Relaxed structures from a DFT study of the fcc Ir(111) / 12.1 Si atoms per nm² / fcc Ir(111) junction

They can include metastable forms and reference structures, such as a clean host or a free molecule. Learned potentials proposed many of the starting structures, and made any amorphous part.

The stack (Ir90Si7), relaxed in r2SCAN under constraints:
97
Lattice="8.1564 0 0 -4.0782 7.0637 0 0 0 35" pbc="T T F"
Ir 0 1.57 6.5
Ir 2.719 1.57 6.5
Ir 5.438 1.57 6.5
Ir -1.359 3.924 6.5
Ir 1.359 3.924 6.5
Ir 4.078 3.924 6.5
Ir -2.719 6.279 6.5
Ir 0 6.279 6.5
Ir 2.719 6.279 6.5
Ir 1.359 0.785 8.72
Ir 4.078 0.785 8.72
Ir 6.797 0.785 8.72
Ir 0 3.139 8.72
Ir 2.719 3.139 8.72
Ir 5.438 3.139 8.72
Ir -1.359 5.494 8.72
Ir 1.359 5.494 8.72
Ir 4.078 5.494 8.72
Ir 8.155 -0.001 10.918
Ir 1.356 2.351 10.918
Ir 4.075 2.351 10.917
Ir 6.794 2.353 10.914
Ir -0.005 4.708 10.917
Ir 2.716 4.708 10.91
Ir 5.437 4.708 10.918
Ir -1.363 7.062 10.913
Ir 1.355 7.063 10.917
Ir -0.002 1.567 13.125
Ir 2.715 1.558 13.126
Ir 5.432 1.567 13.124
Ir -1.363 3.924 13.125
Ir 1.346 3.916 13.117
Ir 4.085 3.916 13.116
Ir -2.714 6.282 13.127
Ir -0.012 6.282 13.126
Ir 2.714 6.289 13.116
Ir 6.794 0.78 15.398
Ir 0.002 3.141 15.399
Ir 5.432 3.14 15.398
Ir 2.716 3.17 15.383
Ir 1.384 5.477 15.383
Ir 4.047 5.476 15.382
Ir 1.348 0.788 15.503
Ir 4.083 0.788 15.503
Ir -1.363 5.483 15.503
Si -0.046 1.592 17.293
Si 5.477 1.592 17.293
Si 2.715 1.773 17.293
Si -1.363 3.873 17.293
Si 2.716 4.708 17.293
Si -2.901 6.174 17.293
Si 0.174 6.174 17.293
Ir 1.348 0.788 19.083
Ir 4.083 0.788 19.083
Ir -1.363 5.483 19.083
Ir 6.794 0.78 19.188
Ir 0.002 3.141 19.187
Ir 5.432 3.14 19.188
Ir 2.716 3.17 19.203
Ir 1.384 5.477 19.203
Ir 4.047 5.476 19.203
Ir -0.002 1.567 21.461
Ir 2.715 1.558 21.46
Ir 5.432 1.567 21.462
Ir -1.363 3.924 21.461
Ir 1.345 3.916 21.469
Ir 4.084 3.916 21.47
Ir -2.714 6.282 21.459
Ir -0.013 6.282 21.46
Ir 2.714 6.289 21.47
Ir 8.155 -0.001 23.668
Ir 1.356 2.351 23.668
Ir 4.075 2.351 23.668
Ir 6.794 2.353 23.671
Ir -0.005 4.708 23.668
Ir 2.716 4.708 23.676
Ir 5.436 4.708 23.668
Ir -1.363 7.062 23.672
Ir 1.355 7.063 23.668
Ir 1.359 0.785 25.866
Ir 4.078 0.785 25.866
Ir 6.797 0.785 25.866
Ir 0 3.139 25.866
Ir 2.719 3.139 25.866
Ir 5.438 3.139 25.866
Ir -1.359 5.494 25.866
Ir 1.359 5.494 25.866
Ir 4.078 5.494 25.866
Ir 0 1.57 28.085
Ir 2.719 1.57 28.085
Ir 5.438 1.57 28.085
Ir -1.359 3.924 28.085
Ir 1.359 3.924 28.085
Ir 4.078 3.924 28.085
Ir -2.719 6.279 28.085
Ir 0 6.279 28.085
Ir 2.719 6.279 28.085

The stack (Ir92Si7), relaxed in r2SCAN under constraints:
99
Lattice="8.1564 0 0 -4.0782 7.0637 0 0 0 35" pbc="T T F"
Ir 0 1.57 6.5
Ir 2.719 1.57 6.5
Ir 5.438 1.57 6.5
Ir -1.359 3.924 6.5
Ir 1.359 3.924 6.5
Ir 4.078 3.924 6.5
Ir -2.719 6.279 6.5
Ir 0 6.279 6.5
Ir 2.719 6.279 6.5
Ir 1.359 0.785 8.72
Ir 4.078 0.785 8.72
Ir 6.797 0.785 8.72
Ir 0 3.139 8.72
Ir 2.719 3.139 8.72
Ir 5.438 3.139 8.72
Ir -1.359 5.494 8.72
Ir 1.359 5.494 8.72
Ir 4.078 5.494 8.72
Ir 2.723 -0.001 10.913
Ir 5.43 0.002 10.921
Ir 4.077 2.349 10.916
Ir 1.362 2.358 10.909
Ir 6.788 2.356 10.916
Ir 0.001 4.711 10.92
Ir 2.717 4.71 10.922
Ir 5.432 4.698 10.903
Ir 4.072 7.061 10.907
Ir 0 1.573 13.097
Ir 2.726 1.572 13.133
Ir 5.422 1.564 13.149
Ir -1.359 3.926 13.128
Ir 1.357 3.928 13.14
Ir 4.069 3.904 13.124
Ir -2.718 6.268 13.09
Ir 2.69 6.274 13.134
Ir 0.001 6.278 13.153
Ir 1.356 0.765 15.266
Ir 0.008 3.164 15.319
Ir 4.066 5.477 15.268
Ir 6.792 0.793 15.422
Ir -1.332 5.482 15.404
Ir 4.058 0.788 15.602
Ir 2.72 3.138 15.589
Ir 5.455 3.149 15.585
Ir 1.387 5.503 15.62
Ir 0.154 1.647 17.449
Si 5.517 1.6 17.442
Si -1.337 3.949 17.427
Si 1.351 3.888 17.444
Si 4.106 4.004 17.426
Si -0.048 6.3 17.441
Si 2.856 6.406 17.423
Si 2.604 1.485 17.451
Ir -2.846 6.215 17.452
Ir 5.49 0.047 19.294
Ir 4.081 2.401 19.267
Ir 0.011 4.749 19.29
Ir 2.74 4.751 19.3
Ir 2.752 0.038 19.46
Ir -1.357 2.424 19.481
Ir 0.032 0.057 19.624
Ir 1.385 2.413 19.619
Ir -2.702 4.746 19.6
Ir 4.109 0.829 21.736
Ir 1.377 5.541 21.723
Ir 1.389 0.834 21.786
Ir 6.795 0.832 21.771
Ir 0.025 3.198 21.767
Ir 2.753 3.199 21.76
Ir 5.443 3.169 21.767
Ir -1.327 5.533 21.761
Ir 4.09 5.526 21.789
Ir 0.021 1.618 23.984
Ir 2.746 1.618 23.967
Ir 5.454 1.612 23.996
Ir -1.34 3.968 23.972
Ir 1.383 3.972 23.97
Ir 4.106 3.969 24.001
Ir -2.694 6.324 23.984
Ir 0.025 6.325 23.962
Ir 2.736 6.326 23.964
Ir 0.025 0.048 26.17
Ir 2.743 0.048 26.17
Ir 5.462 0.048 26.17
Ir -1.335 2.402 26.17
Ir 1.384 2.402 26.17
Ir 4.103 2.402 26.17
Ir -2.694 4.757 26.17
Ir 0.025 4.757 26.17
Ir 2.743 4.757 26.17
Ir 1.384 0.832 28.39
Ir 4.103 0.832 28.39
Ir 6.822 0.832 28.39
Ir 0.025 3.187 28.39
Ir 2.743 3.187 28.39
Ir 5.462 3.187 28.39
Ir -1.335 5.542 28.39
Ir 1.384 5.542 28.39
Ir 4.103 5.542 28.39

The stack (Ir90Si7), relaxed in r2SCAN under constraints:
97
Lattice="8.1564 0 0 -4.0782 7.0637 0 0 0 35" pbc="T T F"
Ir 0 1.57 6.5
Ir 2.719 1.57 6.5
Ir 5.438 1.57 6.5
Ir -1.359 3.924 6.5
Ir 1.359 3.924 6.5
Ir 4.078 3.924 6.5
Ir -2.719 6.279 6.5
Ir 0 6.279 6.5
Ir 2.719 6.279 6.5
Ir 1.359 0.785 8.72
Ir 4.078 0.785 8.72
Ir 6.797 0.785 8.72
Ir 0 3.139 8.72
Ir 2.719 3.139 8.72
Ir 5.438 3.139 8.72
Ir -1.359 5.494 8.72
Ir 1.359 5.494 8.72
Ir 4.078 5.494 8.72
Ir 5.435 0.005 10.915
Ir 1.356 2.348 10.895
Ir 4.081 2.35 10.915
Ir 6.788 2.349 10.915
Ir -0.007 4.709 10.895
Ir 2.72 4.71 10.896
Ir 5.435 4.708 10.916
Ir -1.363 7.062 10.915
Ir 4.076 7.062 10.916
Ir 0.004 1.565 13.126
Ir 2.712 1.565 13.125
Ir 5.437 1.569 13.138
Ir -1.361 3.93 13.126
Ir 1.359 3.924 13.078
Ir 4.078 3.931 13.124
Ir -2.72 6.278 13.136
Ir -0.008 6.275 13.125
Ir 2.725 6.275 13.124
Ir 5.436 0.003 15.435
Ir 1.358 2.372 15.39
Ir 4.08 2.351 15.435
Ir 6.791 2.351 15.439
Ir 0.014 4.699 15.39
Ir 2.701 4.699 15.389
Ir 2.728 0.006 15.546
Ir 8.145 0.004 15.549
Ir 5.436 4.697 15.549
Si 4.116 0.807 17.33
Si 6.75 0.806 17.33
Si 1.355 0.994 17.318
Si 5.432 3.088 17.33
Si 1.355 3.922 17.283
Si -1.181 5.386 17.318
Si 3.891 5.386 17.319
Ir 2.719 0 19.114
Ir 8.144 0 19.116
Ir 5.432 4.698 19.116
Ir -1.358 2.355 19.215
Ir 1.354 2.386 19.219
Ir 4.069 2.354 19.216
Ir 0.025 4.689 19.219
Ir 2.682 4.688 19.218
Ir 1.354 7.056 19.216
Ir 1.354 0.774 21.482
Ir 4.072 0.781 21.488
Ir 6.793 0.781 21.487
Ir -0.014 3.131 21.493
Ir 2.723 3.13 21.492
Ir 5.433 3.138 21.487
Ir -1.372 5.495 21.482
Ir 1.354 5.502 21.492
Ir 4.08 5.495 21.481
Ir -0.004 1.565 23.693
Ir 2.714 1.565 23.693
Ir 5.433 1.567 23.696
Ir -1.366 3.923 23.693
Ir 1.355 3.922 23.701
Ir 4.075 3.923 23.692
Ir -2.724 6.276 23.694
Ir -0.006 6.277 23.693
Ir 2.716 6.277 23.692
Ir 1.358 2.354 25.89
Ir 4.076 2.354 25.89
Ir 6.795 2.354 25.89
Ir -0.002 4.708 25.89
Ir 2.717 4.708 25.89
Ir 5.436 4.708 25.89
Ir -1.361 7.063 25.89
Ir 1.358 7.063 25.89
Ir 4.076 7.063 25.89
Ir 1.358 0.784 28.11
Ir 4.076 0.784 28.11
Ir 6.795 0.784 28.11
Ir -0.002 3.138 28.11
Ir 2.717 3.138 28.11
Ir 5.436 3.138 28.11
Ir -1.361 5.493 28.11
Ir 1.358 5.493 28.11
Ir 4.076 5.493 28.11

One of the parted halves (Ir46Si3), relaxed in r2SCAN with the first 18 atoms held:
49
Lattice="8.1564 0 0 -4.0782 7.0637 0 0 0 35" pbc="T T F"
Ir 0 1.57 6.5
Ir 2.719 1.57 6.5
Ir 5.438 1.57 6.5
Ir -1.359 3.924 6.5
Ir 1.359 3.924 6.5
Ir 4.078 3.924 6.5
Ir -2.719 6.279 6.5
Ir 0 6.279 6.5
Ir 2.719 6.279 6.5
Ir 1.359 0.785 8.72
Ir 4.078 0.785 8.72
Ir 6.797 0.785 8.72
Ir 0 3.139 8.72
Ir 2.719 3.139 8.72
Ir 5.438 3.139 8.72
Ir -1.359 5.494 8.72
Ir 1.359 5.494 8.72
Ir 4.078 5.494 8.72
Ir 2.717 0.004 10.924
Ir 8.154 0.003 10.925
Ir 1.357 2.353 10.882
Ir 4.073 2.351 10.925
Ir 6.798 2.351 10.925
Ir 0.002 4.706 10.924
Ir 2.713 4.706 10.924
Ir 5.436 4.708 10.933
Ir 1.357 7.062 10.937
Ir -0.004 1.568 13.122
Ir 2.718 1.567 13.123
Ir 5.435 1.563 13.139
Ir 1.356 3.925 13.123
Ir 0.002 6.28 13.139
Ir 2.712 6.28 13.139
Ir -1.368 3.927 13.152
Ir 4.083 3.927 13.152
Ir -2.721 6.27 13.152
Ir 1.354 0.811 15.29
Ir 0.02 3.122 15.29
Ir 2.689 3.122 15.289
Ir 4.014 0.816 15.383
Ir 6.852 0.816 15.383
Ir 5.432 3.177 15.43
Ir 1.354 5.423 15.383
Ir -1.4 5.47 15.428
Ir 4.109 5.471 15.43
Si 5.433 1.596 17.145
Si -0.033 6.26 17.145
Si 2.739 6.261 17.145
Ir 1.354 7.06 18.755

One of the parted halves (Ir43Si4), relaxed in r2SCAN with the first 18 atoms held:
47
Lattice="8.1564 0 0 -4.0782 7.0637 0 0 0 35" pbc="T T F"
Ir 1.359 0.785 25.886
Ir 4.078 0.785 25.886
Ir 6.797 0.785 25.886
Ir 0 3.139 25.886
Ir 2.719 3.139 25.886
Ir 5.438 3.139 25.886
Ir -1.359 5.494 25.886
Ir 1.359 5.494 25.886
Ir 4.078 5.494 25.886
Ir 0 1.57 28.106
Ir 2.719 1.57 28.106
Ir 5.438 1.57 28.106
Ir -1.359 3.924 28.106
Ir 1.359 3.924 28.106
Ir 4.078 3.924 28.106
Ir -2.719 6.279 28.106
Ir 0 6.279 28.106
Ir 2.719 6.279 28.106
Si 2.71 0.054 17.441
Si -0.338 1.766 17.707
Ir 6.532 0.586 19.212
Ir 1.206 0.737 19.189
Ir 3.928 1.068 19.166
Ir 0.229 3.447 19.219
Ir -1.432 5.564 19.196
Ir 5.622 3.135 19.262
Ir 4.044 5.339 19.267
Si 1.185 5.649 19.339
Si 2.778 3.195 19.383
Ir -0.005 6.295 21.44
Ir -0.005 1.575 21.479
Ir 2.675 1.564 21.461
Ir 5.47 1.575 21.468
Ir -1.308 3.92 21.472
Ir 1.384 3.909 21.528
Ir 4.096 3.9 21.466
Ir 2.722 6.246 21.459
Ir -2.724 6.282 21.452
Ir 1.362 2.35 23.698
Ir 4.076 2.35 23.67
Ir 6.795 2.355 23.684
Ir -2.704 4.709 23.696
Ir 0.002 4.726 23.694
Ir 2.736 4.703 23.688
Ir -1.382 7.058 23.706
Ir 1.353 7.058 23.667
Ir 4.079 7.059 23.688

One of the parted halves (Ir53Si7), relaxed in r2SCAN with the first 18 atoms held:
60
Lattice="8.1564 0 0 -4.0782 7.0637 0 0 0 35" pbc="T T F"
Ir 0 1.57 6.5
Ir 2.719 1.57 6.5
Ir 5.438 1.57 6.5
Ir -1.359 3.924 6.5
Ir 1.359 3.924 6.5
Ir 4.078 3.924 6.5
Ir -2.719 6.279 6.5
Ir 0 6.279 6.5
Ir 2.719 6.279 6.5
Ir 1.359 0.785 8.72
Ir 4.078 0.785 8.72
Ir 6.797 0.785 8.72
Ir 0 3.139 8.72
Ir 2.719 3.139 8.72
Ir 5.438 3.139 8.72
Ir -1.359 5.494 8.72
Ir 1.359 5.494 8.72
Ir 4.078 5.494 8.72
Ir 2.717 0.003 10.922
Ir -1.362 2.361 10.916
Ir 1.351 2.351 10.911
Ir 4.082 2.351 10.91
Ir 0 4.708 10.922
Ir 2.717 4.716 10.91
Ir 5.433 4.708 10.921
Ir -4.075 7.061 10.915
Ir 1.351 7.06 10.915
Ir -0.018 1.562 13.127
Ir 2.715 1.569 13.111
Ir 5.449 1.561 13.128
Ir -1.363 3.921 13.137
Ir 1.355 3.925 13.111
Ir 4.076 3.925 13.112
Ir -2.725 6.28 13.137
Ir 0 6.281 13.138
Ir 2.715 6.297 13.128
Ir 2.717 3.141 15.264
Ir 1.381 0.812 15.396
Ir 4.051 0.811 15.398
Ir 0.032 3.15 15.396
Ir 5.401 3.149 15.397
Ir 1.366 5.462 15.398
Ir 4.066 5.461 15.396
Ir 6.795 0.786 15.539
Ir -1.363 5.495 15.583
Si 2.716 0.193 17.318
Si 0.164 1.67 17.294
Si 5.267 1.669 17.295
Si 0.162 4.616 17.318
Si 5.269 4.617 17.316
Si 2.717 6.088 17.296
Ir 6.792 0.789 18.999
Ir -1.363 5.499 19.026
Ir 1.358 0.803 19.149
Ir 4.08 0.785 19.149
Ir 0.006 3.139 19.149
Ir 5.421 3.144 19.149
Ir 1.357 5.501 19.15
Ir 4.069 5.491 19.149
Si 2.72 3.142 19.387

One of the parted halves (Ir36), relaxed in r2SCAN with the first 18 atoms held:
36
Lattice="8.1564 0 0 -4.0782 7.0637 0 0 0 35" pbc="T T F"
Ir 1.359 0.785 25.886
Ir 4.078 0.785 25.886
Ir 6.797 0.785 25.886
Ir 0 3.139 25.886
Ir 2.719 3.139 25.886
Ir 5.438 3.139 25.886
Ir -1.359 5.494 25.886
Ir 1.359 5.494 25.886
Ir 4.078 5.494 25.886
Ir 0 1.57 28.106
Ir 2.719 1.57 28.106
Ir 5.438 1.57 28.106
Ir -1.359 3.924 28.106
Ir 1.359 3.924 28.106
Ir 4.078 3.924 28.106
Ir -2.719 6.279 28.106
Ir 0 6.279 28.106
Ir 2.719 6.279 28.106
Ir -0.004 1.568 21.523
Ir 2.714 1.568 21.524
Ir 5.433 1.568 21.524
Ir -1.365 3.922 21.524
Ir 1.355 3.922 21.524
Ir 4.073 3.923 21.524
Ir -2.723 6.277 21.524
Ir -0.005 6.277 21.524
Ir 2.714 6.277 21.524
Ir 1.356 2.353 23.701
Ir 4.075 2.353 23.701
Ir 6.794 2.353 23.701
Ir -0.004 4.708 23.701
Ir 2.715 4.708 23.701
Ir 5.434 4.708 23.701
Ir -1.363 7.062 23.701
Ir 1.356 7.062 23.701
Ir 4.075 7.062 23.701

One of the parted halves (Ir46Si3), relaxed in r2SCAN with the first 18 atoms held:
49
Lattice="8.1564 0 0 -4.0782 7.0637 0 0 0 35" pbc="T T F"
Ir 0 1.57 6.5
Ir 2.719 1.57 6.5
Ir 5.438 1.57 6.5
Ir -1.359 3.924 6.5
Ir 1.359 3.924 6.5
Ir 4.078 3.924 6.5
Ir -2.719 6.279 6.5
Ir 0 6.279 6.5
Ir 2.719 6.279 6.5
Ir 1.359 0.785 8.72
Ir 4.078 0.785 8.72
Ir 6.797 0.785 8.72
Ir 0 3.139 8.72
Ir 2.719 3.139 8.72
Ir 5.438 3.139 8.72
Ir -1.359 5.494 8.72
Ir 1.359 5.494 8.72
Ir 4.078 5.494 8.72
Ir 6.79 2.345 10.908
Ir 1.354 2.363 10.923
Ir 4.08 2.355 10.937
Ir -2.716 4.707 10.927
Ir 0.003 4.708 10.883
Ir 2.716 4.707 10.93
Ir -1.357 7.055 10.929
Ir 1.365 7.058 10.93
Ir 4.074 7.061 10.934
Ir -0.019 1.554 13.144
Ir 2.717 1.569 13.1
Ir -1.366 3.908 13.089
Ir 1.364 3.928 13.128
Ir -0.002 6.271 13.132
Ir 5.437 1.569 13.152
Ir 4.088 3.937 13.165
Ir -2.731 6.268 13.153
Ir 2.751 6.281 13.188
Ir 4.026 0.717 15.273
Ir -0.024 3.167 15.29
Ir 2.649 3.158 15.336
Ir 1.36 5.478 15.297
Ir 6.796 0.779 15.437
Ir 1.342 0.878 15.384
Ir 5.475 3.167 15.409
Ir -1.307 5.443 15.354
Ir 4.088 5.546 15.618
Si 5.274 1.485 17.167
Si 3.967 3.786 17.219
Si -2.248 6.52 17.212
Ir 2.951 1.619 17.499

One of the parted halves (Ir43Si4), relaxed in r2SCAN with the first 18 atoms held:
47
Lattice="8.1564 0 0 -4.0782 7.0637 0 0 0 35" pbc="T T F"
Ir 1.359 0.785 25.886
Ir 4.078 0.785 25.886
Ir 6.797 0.785 25.886
Ir 0 3.139 25.886
Ir 2.719 3.139 25.886
Ir 5.438 3.139 25.886
Ir -1.359 5.494 25.886
Ir 1.359 5.494 25.886
Ir 4.078 5.494 25.886
Ir 0 1.57 28.106
Ir 2.719 1.57 28.106
Ir 5.438 1.57 28.106
Ir -1.359 3.924 28.106
Ir 1.359 3.924 28.106
Ir 4.078 3.924 28.106
Ir -2.719 6.279 28.106
Ir 0 6.279 28.106
Ir 2.719 6.279 28.106
Si 5.759 1.696 17.673
Si 0.671 5.558 18.4
Si 4.577 5.827 18.524
Ir 7.029 0.593 19.23
Ir 4.228 0.695 19.193
Si 2.854 2.604 19.18
Ir 5.298 3.373 19.187
Ir 2.641 4.832 19.153
Ir 1.41 0.815 19.309
Ir -0.026 3.164 19.26
Ir -1.404 5.505 19.311
Ir 0.01 1.587 21.43
Ir 5.458 1.557 21.427
Ir -1.379 3.936 21.423
Ir 2.765 1.578 21.451
Ir 1.354 3.949 21.479
Ir 4.032 3.947 21.507
Ir -2.719 6.298 21.52
Ir -0.002 6.29 21.496
Ir 2.695 6.254 21.503
Ir 5.439 0.011 23.682
Ir 8.15 0.006 23.687
Ir 1.36 2.347 23.683
Ir 4.083 2.349 23.681
Ir 6.794 2.351 23.673
Ir -0.009 4.699 23.685
Ir 2.702 4.702 23.686
Ir 5.435 4.705 23.678
Ir -1.361 7.052 23.718

One of the parted halves (Ir44Si3), relaxed in r2SCAN with the first 18 atoms held:
47
Lattice="8.1564 0 0 -4.0782 7.0637 0 0 0 35" pbc="T T F"
Ir 0 1.57 6.5
Ir 2.719 1.57 6.5
Ir 5.438 1.57 6.5
Ir -1.359 3.924 6.5
Ir 1.359 3.924 6.5
Ir 4.078 3.924 6.5
Ir -2.719 6.279 6.5
Ir 0 6.279 6.5
Ir 2.719 6.279 6.5
Ir 1.359 0.785 8.72
Ir 4.078 0.785 8.72
Ir 6.797 0.785 8.72
Ir 0 3.139 8.72
Ir 2.719 3.139 8.72
Ir 5.438 3.139 8.72
Ir -1.359 5.494 8.72
Ir 1.359 5.494 8.72
Ir 4.078 5.494 8.72
Ir 5.445 0.003 10.901
Ir 8.151 0.001 10.907
Ir 4.077 2.349 10.924
Ir 6.797 2.347 10.907
Ir 1.358 2.352 10.935
Ir -0.003 4.715 10.931
Ir 2.715 4.709 10.924
Ir 5.425 4.7 10.919
Ir -1.354 7.056 10.931
Ir 0.003 1.569 13.129
Ir 5.467 1.574 13.132
Ir -1.393 3.925 13.131
Ir 4.064 3.913 13.149
Ir -2.733 6.246 13.131
Ir -0.005 6.273 13.136
Ir 2.74 6.298 13.132
Ir 2.712 1.571 13.161
Ir 1.359 3.915 13.161
Si -1.298 5.527 15.216
Ir 4.139 0.805 15.311
Ir 1.41 5.533 15.312
Ir 1.553 0.585 15.379
Ir 6.784 0.774 15.371
Ir 2.594 3.065 15.413
Ir 5.431 3.106 15.37
Ir -0.074 3.403 15.379
Ir 4.049 5.5 15.37
Si 0.16 1.66 16.92
Si 4.012 3.883 17.068

One of the parted halves (Ir45Si4), relaxed in r2SCAN with the first 18 atoms held:
49
Lattice="8.1564 0 0 -4.0782 7.0637 0 0 0 35" pbc="T T F"
Ir 1.359 0.785 25.886
Ir 4.078 0.785 25.886
Ir 6.797 0.785 25.886
Ir 0 3.139 25.886
Ir 2.719 3.139 25.886
Ir 5.438 3.139 25.886
Ir -1.359 5.494 25.886
Ir 1.359 5.494 25.886
Ir 4.078 5.494 25.886
Ir 0 1.57 28.106
Ir 2.719 1.57 28.106
Ir 5.438 1.57 28.106
Ir -1.359 3.924 28.106
Ir 1.359 3.924 28.106
Ir 4.078 3.924 28.106
Ir -2.719 6.279 28.106
Ir 0 6.279 28.106
Ir 2.719 6.279 28.106
Ir -1.35 5.494 15.945
Si -1.357 3.834 17.485
Si -2.792 6.324 17.48
Si 0.086 6.325 17.489
Ir 1.356 0.847 19.211
Ir 4.082 0.855 19.211
Ir 0.056 3.104 19.212
Ir 5.386 3.105 19.212
Ir 1.426 5.459 19.213
Ir 4.026 5.471 19.211
Ir 6.798 0.786 19.294
Ir -1.356 5.495 19.312
Si 2.722 3.14 19.381
Ir -0.006 1.566 21.45
Ir 2.719 1.562 21.452
Ir 5.446 1.566 21.451
Ir -1.359 3.925 21.489
Ir 1.353 3.929 21.453
Ir 4.087 3.931 21.452
Ir -2.717 6.279 21.489
Ir 0.002 6.28 21.489
Ir 2.719 6.289 21.451
Ir 5.438 0.001 23.7
Ir -1.361 2.356 23.699
Ir 1.36 2.355 23.675
Ir 4.079 2.354 23.674
Ir -2.717 4.711 23.693
Ir -0.001 4.71 23.695
Ir 2.719 4.71 23.675
Ir -4.077 7.062 23.699
Ir -1.359 7.062 23.695
